Relaxed surfaces of Ba2SiO4 (Pnma)

Miller indices refer to the conventional cell with roughly a = 7.5 Å, b = 5.8 Å, c = 10.2 Å. A slab's termination, or an adsorbate's site, needn't be the most stable one. Unless it was free, the lattice is the bulk crystal's, which may come from another functional.

A (001) slab with H added as an adsorbate (Ba8HO16Si4, net moment 0.2 μB), relaxed in RPBE with the first 17 atoms held:
29
Lattice="5.9458 0 0 0 7.6335 0 0 0 25.2204" pbc="T T F"
Ba 4.459 7.24 6.798
O 0.112 5.289 7.378
O 2.86 5.289 7.378
O 4.459 1.979 7.74
Ba 1.486 2.726 7.832
O 1.486 7.624 7.759
Si 1.486 5.979 7.991
Si 4.459 1.69 9.377
Ba 4.459 4.993 9.638
O 1.486 5.535 9.622
O 4.459 0.055 9.67
O 3.101 2.408 10.041
O 5.818 2.408 10.041
Ba 1.486 0.217 10.772
Ba 1.486 4.034 11.948
O 3.101 6.225 12.679
O 5.818 6.225 12.679
Ba 4.451 1.271 12.891
O 4.45 3.879 12.859
O 1.563 1.696 13.009
Si 4.461 5.465 13.194
Si 1.545 2.037 14.651
O 1.288 3.649 14.928
O 4.437 5.556 14.967
Ba 1.519 6.381 15.039
O 2.988 1.45 15.227
O 0.251 1.165 15.254
H 4.506 6.436 15.391
Ba 4.744 2.962 16.335
